Relaxed structures from a DFT study of interstitial Cl in amorphous Ga-Zn oxide (Ga:Zn = 5:1)

They can include metastable forms and reference structures, such as a clean host or a free molecule. Learned potentials proposed many of the starting structures, and made any amorphous part.

A periodic cell (ClGa60O102Zn12, charge -1), relaxed in r2SCAN:
175
Lattice="12.8936 0 0 0 12.8936 0 0 0 12.8936" pbc="T T T"
O 3.527 5.53 0.032
O 5.895 0.152 0.082
O 1.925 2.818 0.102
O 9.228 1.02 0.162
O 11.827 2.522 0.16
O 0.498 5 0.192
O 3.668 11.762 0.154
Ga 7.391 1.204 0.302
O 1.023 0.032 0.445
O 0.228 7.583 0.41
Zn 7.108 7.556 0.355
Ga 5.289 5.118 0.615
Ga 12.253 9.373 0.602
O 3.378 8.957 0.68
Zn 10.05 12.245 0.821
Ga 2.278 4.47 0.874
O 11.532 11.085 1.01
O 5.492 7.001 1.181
O 10.667 8.384 1.207
O 7.852 9.305 1.15
O 8.887 3.758 1.306
O 11.119 5.87 1.31
Zn 2.271 1.319 1.379
Ga 4.787 12.331 1.468
O 0.823 10.121 1.595
Cl 4.232 3.307 1.747
Ga 0.028 6.318 1.775
Ga 0.17 11.895 1.802
Ga 12.179 2.167 1.92
O 6.534 4.922 2.02
O 7.13 1.583 2.123
Ga 2.432 9.43 2.127
O 11.562 0.442 2.245
Ga 10.135 4.672 2.262
O 8.735 11.911 2.254
Ga 7.471 3.398 2.435
O 1.556 5.333 2.396
O 3.728 0.572 2.462
O 0.973 2.165 2.69
Ga 8.434 10.134 2.713
O 11.358 3.474 2.926
Ga 10.475 7.546 2.933
O 5.809 11.872 2.928
Ga 5.891 6.556 2.989
O 1.989 7.986 3.174
O 3.465 10.426 3.245
Ga 7.747 0.186 3.288
O 12.265 7.231 3.401
O 9.535 5.96 3.475
O 1.005 12.314 3.537
Ga 2.576 6.3 3.564
O 6.077 8.331 3.743
O 9.562 8.972 3.662
O 4.289 5.84 3.776
Zn 5.249 10.088 3.862
Ga 10.929 0.264 3.96
Ga 4.714 0.312 4.054
Ga 0.966 1.114 4.218
O 9.289 1.091 4.154
O 7.705 3.38 4.243
O 7.911 10.696 4.446
O 6.644 5.999 4.65
Ga 0.633 8.028 4.584
Zn 2.281 11.026 4.649
O 4.674 2.113 4.729
Zn 11.938 3.344 4.727
O 0.586 9.89 4.713
O 6.655 0.419 4.805
O 12.122 1.369 4.95
Zn 8.446 5.206 4.967
O 1.625 6.471 5.119
O 10.896 11.739 5.06
Ga 6.402 2.476 5.281
O 3.693 12.361 5.345
Ga 4.882 5.392 5.529
Ga 6.51 7.761 5.468
Ga 9.095 9.501 5.478
Ga 9.261 2.212 5.649
O 1.845 1.882 5.696
O 10.218 3.789 5.731
Ga 12.07 10.487 5.68
O 5.821 10.161 5.887
Ga 7.108 11.598 5.961
Ga 3.588 2.695 6.141
O 12.777 4.316 6.13
O 3.155 4.484 6.066
O 8.172 7.987 6.174
O 10.832 9.176 6.153
O 5.621 3.909 6.387
Ga 1.482 5.228 6.428
O 5.079 6.995 6.483
O 2.987 9.811 6.459
O 7.685 2.461 6.591
O 0.353 8.083 6.594
O 8.172 5.282 6.924
O 8.603 10.767 6.855
Zn 11.182 12.876 6.895
Ga 11.19 4.734 7.036
O 9.689 1.085 7.106
O 10.647 6.5 7.107
Ga 3.734 12.741 7.145
Ga 4.636 9.913 7.28
O 12.353 11.373 7.298
Ga 1.152 1.506 7.391
Ga 11.606 8.054 7.424
Ga 1.859 8.757 7.413
O 6.813 12.814 7.384
O 4.026 1.617 7.581
Ga 8.851 6.787 7.734
O 1.94 12.722 7.677
Ga 6.931 4.214 7.767
Ga 8.066 1.236 8.027
O 12.35 1.212 8.031
O 2.808 7.375 8.092
O 1.054 5.445 8.182
O 4.615 11.534 8.204
Ga 4.675 6.954 8.359
Ga 8.583 10.087 8.527
Ga 0.798 11.571 8.529
O 1.771 2.765 8.572
O 5.291 8.709 8.578
O 11.467 4.289 8.822
O 6.038 5.54 8.805
O 8.851 8.316 8.805
O 1.388 9.872 8.863
O 7.337 2.82 8.982
O 11.876 8.448 9.147
Ga 6.273 12.164 9.055
Ga 0.447 3.944 9.214
O 7.066 10.547 9.448
O 8.984 5.86 9.506
Ga 2.069 6.308 9.51
O 8.101 0.242 9.625
Zn 3.368 1.959 9.552
O 10.014 10.812 9.577
Ga 12.244 1.021 9.861
O 3.844 6.052 9.89
O 5.551 0.614 10.117
Ga 10.423 5.004 10.215
O 0.404 12.42 10.175
O 4.731 3.166 10.3
Ga 5.755 9.37 10.322
Ga 6.351 2.255 10.43
Ga 5.174 4.931 10.376
Ga 10.902 9.343 10.355
O 12.765 2.636 10.541
Zn 8.407 7.338 10.59
Ga 0.951 9.298 10.585
Ga 9.397 12.294 10.564
O 1.071 4.96 10.66
O 1.36 7.525 10.749
O 10.671 0.77 10.773
O 3.008 0.554 10.976
O 5.009 10.949 11.015
O 4.33 8.511 11.207
O 9.737 3.73 11.356
O 11.325 6.235 11.366
O 2.011 10.553 11.434
O 7.125 8.633 11.457
O 9.754 8.585 11.589
O 12.3 9.633 11.556
Ga 4.642 12.686 11.555
Ga 1.658 12.367 11.69
Ga 0.27 6.378 11.777
O 6.196 5.179 11.895
O 7.151 2.598 12.038
Ga 10.274 2.145 12.066
Ga 0.393 3.341 12.148
Ga 3.679 10.062 12.112
O 8.928 11.442 12.12
Ga 8.431 9.733 12.335
Zn 8.12 4.438 12.366
O 8.594 6.409 12.621
Zn 3.852 7.365 12.643
Ga 10.343 7.023 12.819

A periodic cell (ClGa60O102Zn12, charge -1), relaxed in HSE06:
175
Lattice="12.8936 0 0 0 12.8936 0 0 0 12.8936" pbc="T T T"
O 3.53 5.54 0.046
O 5.908 0.16 0.079
O 1.925 2.829 0.099
O 9.231 1.027 0.151
O 11.829 2.512 0.162
O 0.498 5.001 0.179
O 3.693 11.762 0.152
Ga 7.399 1.215 0.293
O 1.043 0.024 0.446
O 0.221 7.584 0.4
Zn 7.119 7.576 0.358
Ga 5.284 5.118 0.612
Ga 12.25 9.38 0.6
O 3.371 8.968 0.687
Zn 10.046 12.247 0.825
Ga 2.273 4.481 0.868
O 11.541 11.094 1.002
O 5.508 6.999 1.181
O 10.678 8.379 1.205
O 7.872 9.322 1.151
O 8.873 3.784 1.312
O 11.122 5.874 1.309
Zn 2.275 1.331 1.381
Ga 4.802 12.346 1.462
O 0.816 10.119 1.596
Cl 4.202 3.327 1.77
Ga 0.023 6.334 1.771
Ga 0.177 11.896 1.795
Ga 12.173 2.167 1.924
O 6.503 4.912 2.025
O 7.149 1.59 2.115
Ga 2.42 9.424 2.131
O 11.562 0.445 2.252
Ga 10.136 4.681 2.258
O 8.742 11.921 2.276
Ga 7.463 3.407 2.433
O 1.544 5.346 2.383
O 3.745 0.583 2.454
O 0.966 2.167 2.687
Ga 8.44 10.143 2.72
O 11.351 3.478 2.917
Ga 10.476 7.549 2.933
O 5.785 11.857 2.929
Ga 5.866 6.549 2.992
O 1.972 7.981 3.174
Ga 7.778 0.221 3.294
O 3.444 10.399 3.263
O 12.261 7.237 3.399
O 9.54 5.963 3.471
O 0.998 12.323 3.53
Ga 2.558 6.298 3.565
O 9.564 8.971 3.657
O 4.27 5.849 3.785
O 6.053 8.312 3.755
Zn 5.235 10.078 3.868
Ga 4.721 0.295 4.047
Ga 10.943 0.277 3.967
Ga 0.964 1.119 4.211
O 9.306 1.104 4.168
O 7.695 3.379 4.235
O 7.909 10.67 4.45
O 6.626 5.984 4.644
Ga 0.627 8.031 4.586
Zn 2.269 11.029 4.647
O 4.686 2.092 4.734
Zn 11.93 3.358 4.721
O 0.573 9.89 4.729
O 6.669 0.406 4.79
O 12.13 1.391 4.936
Zn 8.435 5.206 4.963
O 1.617 6.472 5.12
O 10.919 11.768 5.08
Ga 6.406 2.474 5.276
O 3.688 12.365 5.339
Ga 4.87 5.381 5.529
Ga 6.501 7.734 5.465
Ga 9.081 9.475 5.477
O 1.841 1.87 5.697
Ga 9.271 2.213 5.668
O 10.223 3.787 5.745
Ga 12.059 10.487 5.694
O 5.81 10.173 5.891
O 3.151 4.466 6.047
Ga 7.11 11.583 5.955
Ga 3.584 2.678 6.124
O 12.774 4.336 6.119
O 10.825 9.173 6.147
O 8.162 7.967 6.16
O 5.619 3.902 6.381
Ga 1.486 5.22 6.42
O 5.08 6.976 6.489
O 2.983 9.813 6.489
O 7.685 2.449 6.58
O 0.351 8.087 6.598
O 8.162 5.278 6.925
O 8.594 10.741 6.853
Zn 11.178 12.868 6.91
Ga 11.198 4.739 7.036
O 9.695 1.095 7.122
O 10.641 6.497 7.107
Ga 3.723 12.732 7.136
Ga 4.637 9.917 7.287
O 12.341 11.356 7.318
Ga 1.161 1.492 7.395
Ga 11.6 8.052 7.413
Ga 1.852 8.758 7.429
O 6.831 12.805 7.377
O 4 1.607 7.571
Ga 8.849 6.773 7.74
O 1.933 12.705 7.671
Ga 6.92 4.214 7.762
Ga 8.066 1.233 8.024
O 12.362 1.193 8.038
O 2.806 7.381 8.104
O 1.087 5.424 8.176
O 4.621 11.544 8.194
Ga 4.672 6.958 8.363
Ga 8.573 10.077 8.528
Ga 0.789 11.569 8.537
O 1.758 2.745 8.588
O 5.282 8.711 8.585
O 11.482 4.3 8.819
O 6.03 5.533 8.803
O 8.799 8.303 8.796
O 1.361 9.869 8.875
O 7.331 2.815 8.965
Ga 6.275 12.167 9.042
O 11.834 8.434 9.136
Ga 0.456 3.946 9.218
O 7.059 10.553 9.439
O 9 5.86 9.507
Ga 2.072 6.306 9.512
O 8.11 0.242 9.618
Zn 3.372 1.962 9.555
O 10 10.802 9.579
Ga 12.257 1.027 9.866
O 3.847 6.053 9.887
O 5.568 0.609 10.117
Ga 10.431 5.002 10.213
O 0.422 12.433 10.18
O 4.742 3.166 10.289
Ga 5.76 9.376 10.325
Ga 6.357 2.254 10.419
Ga 5.172 4.929 10.373
Ga 10.912 9.351 10.355
O 12.759 2.645 10.548
Zn 8.423 7.347 10.59
Ga 0.969 9.302 10.603
Ga 9.399 12.295 10.557
O 1.073 4.972 10.65
O 1.349 7.525 10.74
O 10.68 0.766 10.767
O 3.026 0.553 10.984
O 5.009 10.949 11.011
O 4.351 8.519 11.228
O 9.75 3.726 11.352
O 11.325 6.23 11.368
O 2.027 10.557 11.438
O 7.136 8.653 11.46
O 9.764 8.595 11.588
O 12.31 9.638 11.55
Ga 4.657 12.682 11.553
Ga 1.677 12.37 11.691
Ga 0.267 6.378 11.771
O 6.186 5.166 11.896
O 7.157 2.596 12.022
Ga 10.284 2.14 12.055
Ga 3.691 10.067 12.12
O 8.943 11.445 12.114
Ga 0.388 3.338 12.156
Ga 8.444 9.74 12.334
Zn 8.127 4.441 12.358
O 8.598 6.421 12.613
Zn 3.873 7.378 12.67
Ga 10.348 7.023 12.817

A periodic cell (Ga60O102Zn12), relaxed in r2SCAN:
174
Lattice="12.8936 0 0 0 12.8936 0 0 0 12.8936" pbc="T T T"
O 5.953 0.139 0.023
O 11.938 2.557 0.101
O 9.338 1.11 0.165
O 2.093 2.923 0.153
O 3.749 11.659 0.171
Ga 7.477 1.175 0.251
O 0.492 5.024 0.253
Zn 7.21 7.616 0.316
O 1.085 0.033 0.409
O 0.191 7.568 0.463
Ga 5.323 5.061 0.619
O 3.557 5.611 0.564
O 3.406 8.706 0.572
Ga 12.263 9.376 0.622
Zn 10.119 12.314 0.819
Ga 2.166 4.547 1.003
O 11.571 11.102 0.999
O 7.869 9.36 1.143
Zn 2.296 1.335 1.344
O 11.054 5.862 1.331
O 10.666 8.394 1.251
O 8.553 4.023 1.353
O 6.026 6.637 1.365
Ga 4.854 12.37 1.426
O 0.875 10.119 1.553
O 5.562 3.759 1.791
Ga 12.846 6.316 1.845
Ga 0.217 11.905 1.753
Ga 12.161 2.216 1.883
Ga 2.472 9.322 1.998
O 7.259 1.435 2.084
O 11.591 0.474 2.225
Ga 9.98 4.696 2.259
O 8.836 11.917 2.253
O 3.836 0.726 2.35
Ga 7.189 3.279 2.359
O 0.98 2.235 2.621
O 1.414 5.25 2.566
Ga 8.486 10.164 2.705
O 11.228 3.473 2.866
O 5.786 11.899 2.938
Ga 10.461 7.552 2.983
Ga 5.763 6.805 3.106
O 1.947 7.952 3.12
O 3.447 10.374 3.127
Ga 7.854 0.165 3.321
O 9.516 5.986 3.523
O 12.248 7.236 3.472
O 1.028 12.392 3.471
Ga 2.535 6.291 3.572
O 4.263 5.858 3.743
O 9.557 8.99 3.684
O 6.036 8.482 3.809
Zn 5.184 10.226 3.927
Ga 11.003 0.311 3.964
Ga 4.746 0.368 3.99
O 7.584 3.44 4.139
O 9.349 1.1 4.21
Ga 0.977 1.202 4.161
O 8 10.804 4.442
Zn 2.248 11.093 4.442
O 6.635 6.063 4.577
Ga 0.669 8.049 4.61
O 4.696 2.126 4.715
Zn 11.904 3.458 4.65
O 0.638 9.908 4.728
O 6.7 0.451 4.792
O 12.156 1.493 4.884
Zn 8.395 5.165 4.95
O 11.011 11.814 5.114
O 1.72 6.547 5.195
O 3.718 12.322 5.242
Ga 6.444 2.467 5.256
Ga 4.89 5.383 5.479
Ga 6.565 7.824 5.479
Ga 9.148 9.561 5.483
O 1.88 1.865 5.664
Ga 9.362 2.193 5.712
O 10.203 3.839 5.744
Ga 12.132 10.498 5.708
O 5.888 10.246 5.881
O 3.167 4.482 6.026
Ga 7.172 11.668 5.953
Ga 3.604 2.692 6.125
O 12.78 4.394 6.08
O 10.89 9.173 6.129
O 8.207 8.058 6.185
O 5.625 3.919 6.365
Ga 1.506 5.228 6.436
O 5.099 7.025 6.389
O 3.097 9.639 6.486
O 7.746 2.509 6.555
O 0.42 8.074 6.66
O 8.039 5.395 6.918
O 8.682 10.828 6.86
Ga 11.216 4.765 7.035
Ga 3.745 12.713 7.048
Zn 11.145 12.775 6.993
O 10.671 6.527 7.135
O 9.732 1.099 7.184
Ga 1.171 1.437 7.343
Ga 4.713 9.945 7.261
Ga 11.649 8.087 7.448
O 12.348 11.275 7.384
O 6.859 12.868 7.377
O 4.04 1.574 7.533
Ga 1.978 8.635 7.476
O 1.954 12.639 7.588
Ga 8.879 6.823 7.729
Ga 6.868 4.26 7.76
O 12.384 1.138 8.013
Ga 8.076 1.303 8.034
O 1.13 5.372 8.227
Ga 4.791 7.039 8.221
O 4.638 11.56 8.163
O 2.948 7.251 8.277
O 1.795 2.711 8.515
O 5.447 8.732 8.508
Ga 8.63 10.118 8.523
Ga 0.877 11.472 8.512
O 11.481 4.27 8.813
O 5.751 5.544 8.805
O 8.89 8.347 8.811
O 1.496 9.786 8.889
O 7.298 2.886 8.953
Ga 6.289 12.193 9.017
Ga 0.437 3.838 9.194
O 11.909 8.479 9.175
O 7.112 10.599 9.428
Zn 3.399 1.867 9.514
O 8.985 5.867 9.474
O 8.1 0.335 9.648
Ga 2.087 6.181 9.608
O 10.04 10.856 9.588
Ga 12.327 0.914 9.844
O 5.533 0.605 10.077
Ga 10.433 5.028 10.203
O 0.477 12.312 10.157
O 4.724 3.111 10.262
Ga 5.827 9.381 10.287
Ga 6.359 2.231 10.41
Ga 5.055 4.883 10.431
Ga 10.942 9.397 10.377
O 0.003 2.498 10.532
Ga 9.398 12.344 10.549
O 3.557 5.846 10.616
Zn 8.486 7.378 10.595
Ga 0.988 9.253 10.608
O 10.733 0.755 10.738
O 0.895 4.854 10.718
O 1.378 7.457 10.819
O 3.039 0.506 10.989
O 5.038 10.914 10.991
O 4.394 8.474 11.086
O 9.785 3.748 11.353
O 11.3 6.284 11.361
O 7.172 8.689 11.457
O 2.078 10.471 11.47
Ga 4.68 12.637 11.538
O 9.788 8.668 11.619
O 12.349 9.623 11.577
Ga 1.717 12.284 11.684
Ga 0.206 6.372 11.829
O 6.165 5.174 11.871
Ga 10.391 2.158 11.994
O 7.213 2.564 11.977
Ga 0.531 3.363 12.087
Ga 3.765 9.96 12.115
O 8.919 11.539 12.127
Zn 3.547 7.15 12.196
Zn 8.098 4.428 12.295
Ga 8.453 9.819 12.333
O 8.626 6.424 12.503
Ga 10.34 7.052 12.84

A periodic cell (Ga60O102Zn12), relaxed in HSE06:
174
Lattice="12.8936 0 0 0 12.8936 0 0 0 12.8936" pbc="T T T"
O 5.96 0.146 0.023
O 9.336 1.107 0.145
O 11.939 2.555 0.103
Ga 7.48 1.185 0.241
O 2.084 2.935 0.153
O 0.492 5.03 0.241
O 3.77 11.658 0.17
Zn 7.22 7.629 0.333
O 1.102 0.025 0.407
O 0.186 7.57 0.454
Ga 5.329 5.067 0.618
O 3.564 5.605 0.555
O 3.392 8.713 0.572
Ga 12.259 9.382 0.619
Zn 10.111 12.313 0.825
Ga 2.162 4.562 0.987
O 11.578 11.111 0.991
O 10.678 8.388 1.249
O 7.89 9.373 1.15
Zn 2.295 1.346 1.341
O 11.059 5.868 1.332
O 8.559 4.033 1.358
O 6.02 6.646 1.367
Ga 4.859 12.386 1.422
O 0.867 10.115 1.554
Ga 0.222 11.905 1.742
O 5.577 3.775 1.792
Ga 12.845 6.332 1.841
Ga 12.16 2.22 1.885
Ga 2.46 9.316 2
O 7.277 1.448 2.073
O 11.59 0.482 2.227
O 3.842 0.739 2.343
Ga 9.988 4.702 2.257
O 8.847 11.926 2.283
Ga 7.196 3.288 2.357
O 1.413 5.265 2.546
O 0.976 2.236 2.621
Ga 8.495 10.172 2.717
O 11.232 3.481 2.86
O 5.754 11.895 2.941
Ga 10.466 7.553 2.983
Ga 5.739 6.8 3.105
O 1.938 7.949 3.128
O 3.429 10.351 3.139
Ga 7.886 0.209 3.323
O 9.523 5.987 3.519
O 12.249 7.24 3.469
O 1.017 12.4 3.461
Ga 2.52 6.289 3.577
O 4.247 5.859 3.749
O 9.566 8.988 3.681
O 6.006 8.462 3.829
Zn 5.17 10.217 3.934
Ga 11.015 0.32 3.964
Ga 4.741 0.355 3.983
O 7.581 3.434 4.136
O 9.368 1.118 4.218
Ga 0.976 1.206 4.156
O 7.994 10.767 4.449
Zn 2.23 11.1 4.426
O 6.62 6.045 4.562
Ga 0.665 8.051 4.613
O 4.707 2.105 4.721
Zn 11.898 3.465 4.651
O 0.626 9.906 4.744
O 6.721 0.443 4.778
O 12.162 1.506 4.873
Zn 8.387 5.164 4.945
O 11.033 11.836 5.122
O 1.706 6.539 5.195
O 3.702 12.332 5.236
Ga 6.449 2.458 5.252
Ga 4.879 5.37 5.476
Ga 6.563 7.784 5.473
Ga 9.133 9.536 5.484
O 1.874 1.855 5.666
Ga 9.367 2.198 5.726
Ga 12.12 10.498 5.718
O 10.21 3.837 5.755
O 5.869 10.273 5.883
Ga 7.174 11.657 5.946
O 3.162 4.464 6.011
Ga 3.599 2.676 6.109
O 12.777 4.407 6.078
O 10.883 9.173 6.129
O 8.197 8.036 6.173
O 5.623 3.912 6.357
Ga 1.509 5.22 6.434
O 5.104 7 6.394
O 7.745 2.499 6.548
O 3.1 9.631 6.52
O 0.42 8.072 6.665
O 8.028 5.391 6.92
O 8.668 10.801 6.859
Ga 11.221 4.769 7.036
Ga 3.734 12.704 7.041
Zn 11.156 12.788 6.989
O 10.664 6.524 7.135
O 9.738 1.112 7.191
Ga 4.718 9.948 7.271
Ga 1.185 1.428 7.353
Ga 11.644 8.083 7.438
O 12.344 11.273 7.39
O 6.876 12.863 7.37
O 4.013 1.567 7.524
Ga 1.971 8.634 7.493
O 1.95 12.628 7.591
Ga 8.876 6.809 7.737
Ga 6.854 4.259 7.756
O 12.398 1.129 8.019
Ga 8.08 1.3 8.031
O 1.159 5.354 8.226
Ga 4.787 7.04 8.221
O 4.643 11.57 8.154
O 2.947 7.252 8.287
O 1.784 2.696 8.533
O 5.436 8.73 8.517
Ga 8.618 10.109 8.525
Ga 0.867 11.473 8.517
O 11.493 4.282 8.811
O 5.738 5.54 8.804
O 8.835 8.334 8.806
O 7.292 2.883 8.938
O 1.464 9.781 8.899
Ga 6.29 12.198 9.004
Ga 0.442 3.841 9.198
O 11.867 8.463 9.165
O 7.102 10.604 9.42
Zn 3.403 1.873 9.518
O 8.997 5.866 9.478
O 8.112 0.335 9.641
Ga 2.09 6.179 9.613
O 10.023 10.844 9.594
Ga 12.335 0.921 9.848
O 5.552 0.602 10.082
Ga 10.438 5.024 10.202
O 0.493 12.327 10.159
O 4.734 3.114 10.255
Ga 5.833 9.388 10.294
Ga 6.364 2.233 10.4
Ga 5.053 4.884 10.432
Ga 10.946 9.4 10.376
O 12.883 2.509 10.537
Ga 9.4 12.342 10.547
O 3.56 5.851 10.616
Zn 8.493 7.383 10.599
Ga 1.002 9.256 10.626
O 10.741 0.749 10.735
O 0.897 4.858 10.715
O 1.366 7.457 10.811
O 3.057 0.506 10.997
O 5.035 10.915 10.988
O 4.415 8.481 11.11
O 9.794 3.742 11.348
O 11.298 6.276 11.365
O 7.18 8.706 11.465
O 2.09 10.477 11.47
Ga 4.694 12.634 11.536
O 9.796 8.67 11.62
O 12.354 9.625 11.571
Ga 1.734 12.289 11.681
Ga 0.2 6.375 11.823
O 6.162 5.166 11.872
Ga 10.399 2.153 11.987
O 7.214 2.565 11.965
Ga 0.525 3.369 12.09
Ga 3.773 9.965 12.122
O 8.931 11.533 12.123
Zn 3.558 7.155 12.201
Zn 8.108 4.429 12.294
Ga 8.465 9.819 12.336
O 8.629 6.436 12.508
Ga 10.345 7.052 12.84

A periodic cell (Ga60O102Zn12), relaxed in r2SCAN:
174
Lattice="12.8936 0 0 0 12.8936 0 0 0 12.8936" pbc="T T T"
O 5.949 0.183 0.019
O 0.483 4.909 0.134
O 9.314 1.077 0.179
O 11.897 2.418 0.153
O 2.114 2.856 0.203
O 3.55 5.568 0.194
O 3.749 11.72 0.188
Ga 7.467 1.207 0.255
Zn 7.228 7.591 0.316
O 1.077 0.041 0.445
O 0.231 7.507 0.415
Ga 5.329 5.112 0.527
O 3.414 8.758 0.613
Ga 12.279 9.354 0.595
Zn 10.099 12.27 0.826
Ga 2.196 4.565 0.868
O 11.569 11.073 0.98
O 7.908 9.334 1.136
O 10.711 8.341 1.22
O 8.532 4.019 1.341
O 11.088 5.782 1.28
Zn 2.282 1.306 1.446
O 5.973 6.668 1.356
Ga 4.873 12.418 1.433
O 0.868 10.103 1.541
O 5.523 3.804 1.705
Ga 12.837 6.308 1.814
Ga 0.205 11.88 1.775
Ga 12.111 2.145 1.947
Ga 2.475 9.361 2.034
O 7.219 1.464 2.084
Ga 9.973 4.678 2.24
O 11.567 0.399 2.265
Ga 7.133 3.315 2.333
O 8.816 11.914 2.277
O 3.861 0.744 2.389
O 1.482 5.309 2.418
O 0.927 2.212 2.678
Ga 8.463 10.157 2.712
O 11.18 3.43 2.88
O 5.808 11.895 2.922
Ga 10.453 7.56 2.962
Ga 5.758 6.81 3.119
O 1.96 7.982 3.143
O 3.435 10.416 3.163
Ga 7.81 0.178 3.311
O 12.24 7.222 3.425
O 9.499 5.997 3.469
O 1.06 12.369 3.484
Ga 2.528 6.304 3.555
O 9.582 9.006 3.673
O 4.25 5.87 3.753
O 6.009 8.491 3.806
Zn 5.189 10.229 3.895
Ga 10.949 0.247 3.989
Ga 4.756 0.366 4.025
O 7.539 3.484 4.106
O 9.318 1.089 4.205
Ga 0.956 1.157 4.209
O 7.939 10.736 4.451
Zn 2.264 11.059 4.547
O 6.6 6.11 4.617
Ga 0.635 8.057 4.575
O 4.686 2.142 4.71
Zn 11.892 3.392 4.653
O 0.584 9.92 4.681
O 6.673 0.439 4.793
O 12.122 1.416 4.92
Zn 8.361 5.217 4.906
O 1.617 6.497 5.122
O 10.948 11.759 5.136
Ga 6.428 2.501 5.239
O 3.75 12.329 5.285
Ga 4.894 5.427 5.521
Ga 6.474 7.93 5.547
Ga 9.13 9.525 5.486
O 1.875 1.874 5.68
Ga 9.359 2.175 5.711
O 10.227 3.791 5.741
Ga 12.106 10.471 5.729
O 5.879 10.118 5.93
O 3.171 4.496 6.033
Ga 7.147 11.609 5.967
Ga 3.615 2.709 6.126
O 12.788 4.312 6.066
O 8.181 8.026 6.172
O 10.855 9.163 6.169
O 5.634 3.93 6.359
Ga 1.487 5.207 6.389
O 7.734 2.478 6.529
O 5.067 7.035 6.479
O 3.024 9.796 6.463
O 0.379 8.134 6.59
O 8.15 5.319 6.868
O 8.659 10.797 6.857
Ga 11.234 4.718 7.03
Zn 11.182 12.81 6.982
O 10.686 6.482 7.105
Ga 3.765 12.727 7.089
O 9.73 1.082 7.181
Ga 4.654 9.916 7.304
Ga 1.19 1.484 7.373
Ga 11.639 8.038 7.437
Ga 1.899 8.75 7.417
O 12.379 11.317 7.366
O 6.838 12.829 7.369
O 4.051 1.601 7.545
O 1.974 12.692 7.642
Ga 6.942 4.23 7.718
Ga 8.883 6.787 7.698
O 12.399 1.18 8.038
Ga 8.068 1.258 8.017
O 1.072 5.43 8.144
O 2.84 7.361 8.12
O 4.643 11.546 8.189
Ga 4.702 6.978 8.37
O 1.814 2.752 8.549
Ga 8.646 10.081 8.516
Ga 0.867 11.54 8.545
O 5.354 8.711 8.569
O 5.993 5.54 8.748
O 11.521 4.253 8.82
O 8.921 8.31 8.789
O 7.333 2.836 8.931
O 1.464 9.842 8.898
Ga 6.307 12.166 9.038
Ga 0.5 3.924 9.216
O 11.948 8.399 9.162
O 7.121 10.556 9.414
Zn 3.421 1.913 9.52
O 9.014 5.838 9.462
Ga 2.091 6.278 9.483
O 8.115 0.263 9.625
O 10.072 10.81 9.573
Ga 12.333 0.992 9.865
O 3.861 6.102 10.015
O 5.546 0.62 10.062
Ga 10.46 5.005 10.188
O 0.479 12.386 10.192
O 4.75 3.158 10.284
Ga 5.198 4.914 10.325
Ga 10.986 9.344 10.348
Ga 5.834 9.386 10.304
Ga 6.375 2.241 10.393
Ga 9.432 12.303 10.53
O 0.01 2.594 10.571
O 1.137 5.005 10.61
Zn 8.493 7.347 10.571
Ga 1.066 9.286 10.632
O 10.727 0.769 10.726
O 1.553 7.51 10.884
O 3.051 0.55 10.998
O 5.101 10.949 11.035
O 4.398 8.54 11.151
O 11.366 6.253 11.32
O 9.819 3.747 11.373
O 7.197 8.662 11.447
O 2.12 10.53 11.479
Ga 4.688 12.676 11.533
O 9.828 8.626 11.595
O 12.389 9.596 11.557
Ga 1.731 12.334 11.712
O 6.225 5.232 11.817
Ga 0.285 6.332 11.762
Ga 10.346 2.131 12.006
O 7.24 2.58 11.955
Zn 3.446 7.261 12.147
O 8.963 11.496 12.111
Ga 0.498 3.185 12.222
Ga 3.8 10.025 12.17
Zn 8.124 4.438 12.279
Ga 8.497 9.775 12.318
O 8.66 6.413 12.504
Ga 10.392 7.004 12.803
